Relaxed structures from a DFT study of Al in place of Hf paired with a vacancy of O at the 180° domain wall on (010) in polar orthorhombic (Pca21) Hf0.5Zr0.5O2

They can include metastable forms and reference structures, such as a clean host or a free molecule. Learned potentials proposed many of the starting structures, and made any amorphous part.

The defect with the wall at one place (AlHf27O111Zr28, charge +1), relaxed in r2SCAN+rVV10:
167
Lattice="5.0629 5.2509 0 -5.0629 5.2509 0 0.001 0.0001 35.2089" pbc="T T T"
O -1.229 1.375 0.222
O -3.774 6.506 0.222
O 1.289 6.506 0.222
O -1.229 6.627 0.222
Hf 0.066 2.801 1.143
Zr -2.466 5.072 1.143
Zr 2.597 5.072 1.143
Hf 0.066 8.052 1.143
O -3.12 3.267 2.108
O 1.943 3.266 2.108
O -0.583 4.547 2.137
O -0.583 9.798 2.138
O -0.557 1.923 2.882
O -3.103 5.886 2.906
O 1.959 5.886 2.906
O -0.557 7.174 2.882
Hf 0.099 0.158 3.841
Hf 0.099 5.409 3.841
Zr -2.434 7.69 3.829
Zr 2.629 7.69 3.829
O -1.167 3.84 4.823
O -3.715 3.994 4.824
O 1.348 3.993 4.822
O -1.166 9.091 4.824
O -1.154 1.208 5.232
O -1.154 6.46 5.231
O -3.699 6.624 5.234
O 1.364 6.624 5.233
Hf 0.093 2.768 6.17
Zr -2.434 5.061 6.173
Zr 2.625 5.06 6.17
Hf 0.094 8.019 6.169
O -3.137 3.271 7.176
O 1.928 3.269 7.175
O -0.59 4.504 7.197
O -0.602 9.746 7.207
O -0.571 1.882 7.897
O -3.111 5.883 7.923
O 1.95 5.879 7.921
O -0.569 7.134 7.899
Hf 0.116 0.131 8.864
Hf 0.119 5.382 8.868
Zr -2.406 7.679 8.852
Zr 2.645 7.672 8.855
O -1.152 3.811 9.865
O -3.704 3.988 9.875
O 1.368 3.985 9.878
O -1.14 9.055 9.9
O -1.121 1.167 10.271
O -1.121 6.427 10.274
O -3.667 6.616 10.26
O 1.389 6.62 10.261
Hf 0.122 2.736 11.192
Zr 2.648 5.037 11.222
Zr -2.425 5.051 11.195
Hf 0.116 7.989 11.216
O -3.141 3.279 12.219
O 1.919 3.253 12.247
O -0.633 4.444 12.246
O -0.637 9.677 12.357
O -0.549 1.84 12.913
O 1.935 5.884 12.915
O -3.092 5.898 12.962
O -0.557 7.112 12.953
Zr -2.337 2.433 13.846
Hf 0.115 5.314 13.866
Hf -4.879 5.368 13.935
Zr -2.356 7.669 13.917
O -3.653 3.974 14.921
O 1.401 3.986 14.882
O -1.096 3.725 14.955
O 1.436 6.582 15.197
O -1.077 6.332 15.282
O 3.964 6.357 15.303
O -3.631 6.641 15.303
O -1.091 9.024 15.258
Zr 2.542 5.088 16.205
Hf 0.253 7.816 16.228
Hf 0.14 2.69 16.322
Zr -2.412 5.055 16.345
O 1.926 3.36 17.276
O 1.863 8.565 17.298
O -0.631 4.408 17.355
O 1.797 5.988 17.845
O -0.59 1.564 17.921
O -0.654 7.231 17.899
O -3.203 5.941 17.985
Hf 0.082 5.442 18.985
Zr 2.709 7.678 18.963
Zr -2.407 7.786 18.996
Al 0.394 0.512 19.21
O -1.193 3.843 19.933
O 1.333 4.128 19.934
O -3.827 4.256 19.945
O -1.214 9.085 19.953
O -1.053 1.221 20.312
O 1.4 1.535 20.343
O -1.131 6.487 20.305
O 1.405 6.746 20.258
Zr -2.449 5.138 21.332
Zr 2.678 5.134 21.306
Hf 0.105 8.135 21.281
Hf 0.091 2.87 21.362
O -3.102 3.329 22.221
O 1.935 3.351 22.265
O -0.589 4.604 22.28
O -0.584 9.839 22.304
O -0.606 1.969 23.021
O -3.158 5.964 23.031
O 1.919 5.968 23.01
O -0.602 7.225 22.986
Hf 0.055 0.223 24.029
Hf 0.062 5.488 24.004
Zr 2.582 7.746 24.001
Zr -2.467 7.755 24.001
O 1.281 3.929 24.927
O -1.234 4.046 24.928
O 3.828 4.043 24.944
O 1.28 9.174 24.921
O -1.214 1.303 25.379
O 1.311 1.416 25.375
O -1.205 6.554 25.369
O 1.309 6.666 25.369
Hf 0.019 2.847 26.319
Zr -2.507 5.114 26.323
Zr 2.548 5.112 26.329
Hf 0.02 8.095 26.325
O -1.86 3.305 27.259
O -4.396 4.596 27.286
O 0.664 4.596 27.29
O -1.858 8.555 27.264
O 0.655 1.964 28.036
O 0.659 7.213 28.037
O -1.857 5.932 28.059
O 3.203 5.931 28.064
Hf 0.006 0.202 29.02
Hf 0.006 5.452 29.023
Zr -2.526 7.732 29.012
Zr 2.54 7.733 29.012
O 1.264 3.888 29.97
O -1.25 4.033 29.968
O 3.813 4.033 29.969
O 1.265 9.139 29.969
O -1.25 1.406 30.392
O -3.796 6.512 30.388
O 1.267 6.513 30.39
O -1.251 6.657 30.392
Hf 0.008 2.817 31.345
Zr -2.525 5.097 31.349
Zr 2.539 5.097 31.348
Hf 0.008 8.068 31.345
O -1.86 3.289 32.297
O -4.401 4.572 32.323
O 0.662 4.572 32.323
O -1.86 8.54 32.297
O 0.667 1.946 33.071
O -1.852 5.905 33.099
O 3.211 5.906 33.099
O 0.667 7.197 33.072
Hf 0.025 0.186 34.045
Hf 0.026 5.438 34.044
Zr -2.504 7.706 34.034
Zr 2.558 7.706 34.034
O -1.199 3.885 34.98
O -3.748 3.999 34.986
O 1.315 3.999 34.986
O -1.198 9.136 34.98
